Relaxed structures from a DFT study of these cases:
- interstitial Cl in NiAl (Pm-3m)
- a neutral Al vacancy in NiAl (Pm-3m); reconstructed, with one Ni atom moved from its own site to a site of Al
- Cl trapped at a vacancy of Al in NiAl (Pm-3m)
- a neutral Ni vacancy in NiAl (Pm-3m)
- Cl trapped at a vacancy of Ni in NiAl (Pm-3m)
- Cl migration by the interstitial mechanism in NiAl (Pm-3m)

They can include metastable forms, forms that only their symmetry keeps from distorting, and reference structures, such as a clean host or a free molecule. Many lattices were held, and may come from another functional. Learned potentials proposed many of the starting structures, and made any amorphous part.

A supercell (54 Al, 1 Cl and 54 Ni atoms), relaxed in r2SCAN:
109
Lattice="8.5857 0 8.5857 0 8.5857 8.5857 -8.5857 0 8.5857" pbc="T T T"
Cl 2.862 0.777 4.262
Al -1.564 1.436 4.289
Al 0.951 1.691 4.302
Ni -2.87 2.872 5.759
Ni -0.054 2.942 5.879
Al -4.304 1.427 7.153
Al -1.445 1.421 7.158
Al 1.427 1.434 7.163
Al 4.298 1.434 7.163
Al -1.466 4.312 7.182
Al 1.434 4.328 7.179
Ni -2.848 0.005 8.578
Ni -0.01 0.006 8.582
Ni 5.735 0.006 8.583
Ni 8.571 0.005 8.578
Ni -2.869 2.858 8.576
Ni 0.005 2.86 8.587
Ni 2.862 2.87 8.578
Ni 5.72 2.86 8.587
Ni -2.844 5.719 8.603
Ni -0.024 5.716 8.56
Al -7.158 1.43 9.998
Al -4.289 1.429 9.999
Al -1.415 1.42 10.003
Al 1.442 1.426 10.009
Al 4.282 1.427 10.009
Al 7.14 1.421 10.003
Al -4.294 4.325 9.988
Al -1.403 4.309 9.984
Al 1.434 4.29 10.007
Al 4.29 4.29 10.006
Al 1.33 7.079 9.958
Al -1.443 7.156 10.011
Ni -2.812 2.928 11.291
Ni 0.007 2.87 11.403
Ni 2.862 2.884 11.431
Ni 5.717 2.871 11.403
Ni -5.724 3.026 11.391
Ni -2.851 5.719 11.437
Ni -0.036 5.69 11.448
Ni 2.862 5.713 11.434
Ni -0.047 8.576 11.465
Al -1.298 1.435 12.874
Al 1.459 1.432 12.875
Al 4.265 1.433 12.874
Al -3.812 1.689 12.89
Al -7.172 4.342 12.876
Al -4.274 4.342 12.876
Al -1.44 4.263 12.874
Al 1.427 4.272 12.873
Al 4.297 4.272 12.873
Al 7.165 4.263 12.874
Al -1.455 7.143 12.874
Al 1.381 7.072 12.871
Al 4.344 7.072 12.871
Al -4.293 7.166 12.875
Ni 0.009 2.871 14.345
Ni 2.862 2.883 14.316
Ni -2.849 5.72 14.313
Ni -0.032 5.692 14.3
Ni 2.863 5.718 14.308
Ni 5.757 5.691 14.3
Ni 8.574 5.72 14.313
Ni -5.723 5.759 14.309
Ni -5.724 8.564 14.336
Ni -2.873 8.573 14.316
Ni -0.044 8.57 14.284
Ni -5.723 3.023 14.365
Ni -2.806 2.942 14.464
Ni 2.864 8.331 14.649
Al -1.416 1.421 15.744
Al 1.442 1.426 15.739
Al 1.438 4.291 15.741
Al 4.287 4.291 15.742
Al -7.162 7.154 15.734
Al -4.286 7.154 15.734
Al -1.438 7.157 15.738
Al 7.163 7.155 15.739
Al -4.294 4.328 15.764
Al -1.395 4.312 15.768
Al 1.344 7.085 15.784
Al 4.382 7.084 15.785
Ni -2.837 5.717 17.145
Ni 0.008 2.859 17.162
Ni 2.862 2.869 17.175
Ni -5.723 5.725 17.165
Ni -0.016 5.72 17.187
Ni 2.863 5.724 17.172
Ni -5.723 8.549 17.16
Ni 2.863 8.553 17.168
Al -4.191 7.078 18.544
Al -1.458 4.311 18.569
Al 1.433 4.327 18.573
Al -1.418 7.156 18.596
Al 1.427 7.156 18.599
Al 4.298 7.155 18.6
Ni -5.724 8.306 19.66
Ni -0.049 2.93 19.875
Ni -2.825 5.691 20.033
Ni -0.009 5.72 20.022
Ni 2.863 5.759 20.027
Ni 0.014 8.573 20.019
Ni 2.862 8.565 20.001
Ni 5.711 8.574 20.018
Ni -2.813 8.575 20.05
Al -1.406 7.143 21.459
Al 1.432 7.165 21.461
Ni -2.816 8.568 22.87
Ni 0.011 8.572 22.902

A supercell (53 Al, 1 Cl and 54 Ni atoms), relaxed in r2SCAN:
108
Lattice="8.5857 0 8.5857 0 8.5857 8.5857 -8.5857 0 8.5857" pbc="T T T"
Cl 1.433 1.002 4.294
Al -1.476 1.456 4.293
Ni -2.868 0.005 5.722
Ni -0.051 2.909 5.776
Al -4.294 1.433 7.155
Al -1.44 1.438 7.163
Al 4.301 1.438 7.163
Al 1.431 1.457 7.2
Al -1.438 4.307 7.16
Al 1.431 4.297 7.151
Ni -5.725 0.004 8.585
Ni -2.863 0.011 8.586
Ni 0.002 0.005 8.588
Ni 2.861 0.004 8.588
Ni 5.723 0.011 8.587
Ni -2.863 2.868 8.586
Ni -0.01 2.877 8.593
Ni 2.872 2.876 8.594
Ni -2.862 5.724 8.586
Ni 0.002 5.724 8.579
Al -4.284 1.438 10.009
Al -1.43 1.433 10.016
Al 1.43 1.438 10.031
Al 4.291 1.433 10.017
Al 7.146 1.438 10.009
Al -7.154 1.457 9.972
Al -4.287 4.308 10.011
Al -1.434 4.303 10.014
Al 1.431 4.298 10.015
Al 4.295 4.303 10.014
Al -1.448 7.148 10.003
Al 1.431 7.146 9.999
Ni -5.672 2.91 11.396
Ni -2.854 2.877 11.44
Ni -0.012 2.878 11.435
Ni 2.873 2.879 11.435
Ni 5.715 2.876 11.441
Ni -0.008 5.73 11.441
Ni 2.869 5.73 11.441
Ni -0.07 8.54 11.377
Ni -2.856 0.005 11.45
Ni 5.718 0.005 11.451
Ni -2.869 5.724 11.453
Ni 5.731 5.723 11.453
Al -1.414 1.438 12.879
Al 1.431 1.435 12.879
Al 4.274 1.438 12.879
Al -4.247 1.455 12.879
Al -7.155 4.274 12.879
Al -4.297 4.296 12.879
Al -1.433 4.3 12.879
Al 1.43 4.268 12.879
Al 4.295 4.3 12.879
Al 7.16 4.296 12.879
Al 1.431 7.045 12.879
Al -1.448 7.147 12.879
Al 4.31 7.148 12.879
Al -4.296 7.16 12.879
Ni -2.856 0.005 14.308
Ni -2.854 2.877 14.318
Ni -0.012 2.878 14.323
Ni 2.873 2.879 14.323
Ni 5.715 2.876 14.318
Ni -5.726 5.734 14.308
Ni -2.869 5.724 14.305
Ni -0.007 5.73 14.318
Ni 2.869 5.73 14.317
Ni 5.731 5.723 14.305
Ni -5.718 8.58 14.319
Ni -5.672 2.91 14.362
Ni -0.07 8.539 14.381
Ni 2.933 8.538 14.384
Al -1.43 1.433 15.742
Al 1.43 1.438 15.728
Al -4.286 4.308 15.747
Al -1.434 4.303 15.744
Al 1.431 4.298 15.744
Al 4.295 4.303 15.744
Al -7.155 7.16 15.739
Al -4.292 7.159 15.742
Al 7.154 7.159 15.743
Al -1.448 7.148 15.755
Al 1.431 7.146 15.759
Al 4.31 7.147 15.756
Ni 0.002 0.005 17.171
Ni -2.862 2.868 17.172
Ni -0.01 2.877 17.165
Ni 2.872 2.876 17.164
Ni -5.727 5.726 17.165
Ni -2.861 5.724 17.172
Ni 0.002 5.724 17.179
Ni 2.859 5.725 17.179
Al -1.438 4.307 18.598
Al 1.431 4.297 18.607
Al -4.275 7.147 18.588
Al -1.432 7.159 18.601
Al 1.43 7.16 18.605
Al 4.293 7.159 18.602
Ni -0.051 2.909 19.982
Ni 0.001 5.734 20.036
Ni 2.86 5.734 20.036
Ni -5.653 8.538 19.96
Ni -0.007 8.58 20.026
Ni 2.868 8.58 20.025
Al -1.429 7.159 21.465
Al 1.43 7.167 21.465
Ni 0.001 5.734 22.894
Ni -0.007 8.581 22.904

A supercell (54 Al, 1 Cl and 53 Ni atoms), relaxed in r2SCAN:
108
Lattice="8.5857 0 8.5857 0 8.5857 8.5857 -8.5857 0 8.5857" pbc="T T T"
Ni -2.831 0.002 2.833
Ni 0.002 2.831 2.832
Ni 0.003 0.002 2.97
Al -1.44 1.442 4.312
Al 1.442 1.442 4.311
Ni -2.862 0.001 5.722
Ni 0.002 0.002 5.725
Ni 2.865 0.001 5.721
Ni 0.001 2.865 5.722
Al -4.273 1.441 7.145
Al 4.274 1.442 7.145
Al -1.44 4.274 7.145
Al 1.442 4.274 7.145
Al -1.427 1.428 7.157
Al 1.429 1.429 7.156
Ni -5.614 0.002 8.587
Ni -2.858 0.002 8.586
Ni 0.001 0.002 8.586
Ni 2.858 0.002 8.586
Ni 5.612 0.003 8.586
Ni -5.754 2.832 8.586
Ni 5.756 2.832 8.586
Ni -2.865 2.867 8.586
Ni 0.001 2.857 8.585
Ni 2.866 2.867 8.586
Ni 0.002 5.611 8.584
Ni -2.833 5.754 8.585
Ni 2.834 5.753 8.586
Cl -0.018 8.555 8.591
Al -4.272 1.442 10.027
Al -1.427 1.428 10.015
Al 1.428 1.429 10.015
Al 4.274 1.442 10.027
Al -4.292 4.294 10.002
Al -1.439 4.274 10.026
Al 1.441 4.274 10.027
Al 4.294 4.293 10.003
Al -7.095 1.49 10.073
Al 7.097 1.492 10.075
Al -1.493 7.093 10.08
Al 1.494 7.095 10.077
Ni -5.754 0.003 11.417
Ni 0.001 0.003 11.448
Ni 0.001 2.865 11.45
Ni 0.001 5.755 11.418
Ni -2.863 0.001 11.45
Ni 2.864 0.001 11.45
Ni -5.691 2.895 11.478
Ni -2.862 2.865 11.451
Ni 2.864 2.865 11.451
Ni 5.694 2.895 11.478
Ni -5.721 5.723 11.452
Ni -2.894 5.692 11.48
Ni 2.896 5.692 11.479
Ni 5.723 5.723 11.451
Al -4.292 1.417 12.879
Al -1.44 1.442 12.861
Al 1.441 1.442 12.861
Al 4.293 1.417 12.879
Al -7.168 4.294 12.878
Al -4.292 4.293 12.879
Al -1.415 4.294 12.879
Al 1.417 4.294 12.879
Al 4.293 4.292 12.879
Al 7.171 4.294 12.879
Al -1.439 7.147 12.898
Al 1.441 7.146 12.897
Al -4.292 7.172 12.879
Al 4.294 7.171 12.878
Ni 0.001 0.002 14.202
Ni -2.83 0.002 14.34
Ni 2.831 0.002 14.34
Ni 0.001 2.831 14.34
Ni -5.721 2.865 14.306
Ni -2.892 2.895 14.28
Ni 2.893 2.893 14.281
Ni 5.723 2.865 14.307
Ni -5.69 5.693 14.279
Ni -2.862 5.723 14.306
Ni 0.001 5.723 14.308
Ni 2.864 5.723 14.306
Ni 5.691 5.692 14.278
Ni -8.583 5.756 14.34
Al -1.488 1.491 15.683
Al 1.488 1.488 15.685
Al -1.439 4.313 15.731
Al 1.441 4.313 15.731
Al -7.091 7.097 15.682
Al -4.272 7.147 15.731
Al 4.273 7.147 15.731
Al 7.092 7.094 15.678
Al -1.426 7.16 15.743
Al 1.428 7.159 15.743
Al -4.291 4.294 15.755
Al 4.293 4.293 15.755
Ni 0.002 2.967 17.172
Ni -2.864 5.721 17.172
Ni 0.002 5.727 17.172
Ni 2.866 5.721 17.172
Al -1.439 4.313 18.613
Al 1.441 4.313 18.613
Al -4.272 7.146 18.613
Al 4.274 7.147 18.613
Al -1.426 7.159 18.601
Al 1.428 7.159 18.601
Ni 0.001 5.723 20.036
Al -1.439 7.146 21.445
Al 1.441 7.147 21.446

A supercell (54 Al, 1 Cl and 53 Ni atoms), relaxed in r2SCAN:
108
Lattice="8.5857 0 8.5857 0 8.5857 8.5857 -8.5857 0 8.5857" pbc="T T T"
Ni -2.831 0.001 2.832
Ni 2.829 0 2.834
Ni 0.002 2.83 2.833
Ni 0.004 0.002 2.975
Al -1.441 1.44 4.313
Al 1.441 1.441 4.312
Ni -2.865 -0.001 5.723
Ni 0.001 0 5.727
Ni 2.862 -0.001 5.723
Ni -0.001 2.863 5.723
Ni -5.756 0.001 5.755
Ni 5.753 0.001 5.756
Ni 0.001 5.754 5.756
Al -4.274 1.44 7.146
Al 4.272 1.44 7.146
Al -1.44 4.272 7.147
Al 1.44 4.272 7.146
Al -1.429 1.426 7.159
Al 1.427 1.427 7.158
Ni -5.625 0.001 8.586
Ni -2.863 0 8.587
Ni 0.002 0 8.588
Ni 2.852 0 8.587
Ni 5.605 0.002 8.586
Ni -5.754 2.832 8.586
Ni 5.753 2.83 8.586
Ni -2.866 2.865 8.587
Ni 0 2.854 8.587
Ni 2.864 2.865 8.587
Ni 0.003 5.61 8.587
Ni -2.831 5.755 8.586
Ni 2.83 5.753 8.586
Cl -0.07 8.545 8.614
Al -4.274 1.44 10.028
Al -1.429 1.426 10.017
Al 1.427 1.427 10.018
Al 4.272 1.44 10.028
Al -4.293 4.292 10.003
Al -1.44 4.272 10.027
Al 1.44 4.272 10.029
Al 4.292 4.293 10.003
Al -7.098 1.487 10.07
Al 7.093 1.496 10.08
Al -1.497 7.087 10.085
Al 1.494 7.095 10.077
Ni 0.002 5.754 11.419
Ni -2.865 -0.001 11.452
Ni 0.001 0 11.451
Ni 2.863 -0.001 11.452
Ni -5.694 2.891 11.476
Ni -2.864 2.864 11.452
Ni -0.001 2.863 11.452
Ni 2.863 2.863 11.452
Ni 5.691 2.895 11.481
Ni -5.722 5.722 11.452
Ni -2.897 5.688 11.483
Ni 2.894 5.692 11.479
Ni 5.721 5.721 11.453
Al -4.294 1.416 12.88
Al -1.441 1.439 12.862
Al 1.441 1.441 12.863
Al 4.292 1.416 12.88
Al -7.169 4.292 12.88
Al -4.296 4.291 12.881
Al -1.416 4.292 12.88
Al 1.416 4.292 12.88
Al 4.29 4.291 12.881
Al 7.17 4.292 12.88
Al -1.44 7.146 12.899
Al 1.44 7.144 12.899
Al -4.293 7.17 12.88
Al 4.292 7.17 12.88
Ni 0.004 0.002 14.206
Ni 0.001 2.83 14.341
Ni -5.722 2.863 14.308
Ni -2.893 2.893 14.28
Ni 2.89 2.89 14.284
Ni 5.722 2.864 14.308
Ni -5.693 5.694 14.282
Ni -2.864 5.721 14.307
Ni -0.001 5.722 14.309
Ni 2.864 5.722 14.308
Ni 5.69 5.69 14.278
Al -1.489 1.492 15.681
Al 1.484 1.484 15.69
Al -1.441 4.312 15.732
Al 1.44 4.312 15.731
Al -7.096 7.1 15.686
Al -4.274 7.145 15.732
Al 4.271 7.145 15.732
Al 7.092 7.09 15.676
Al -1.428 7.158 15.744
Al 1.426 7.157 15.744
Al -4.293 4.293 15.756
Al 4.292 4.292 15.756
Ni 0.003 2.965 17.172
Ni -2.867 5.719 17.173
Ni 0 5.724 17.173
Ni 2.865 5.72 17.173
Al -1.44 4.312 18.613
Al 1.44 4.312 18.614
Al -4.274 7.146 18.613
Al 4.272 7.145 18.613
Al -1.428 7.158 18.602
Al 1.426 7.157 18.603
Ni -0.001 5.721 20.038
Al -1.44 7.146 21.448
Al 1.44 7.144 21.448
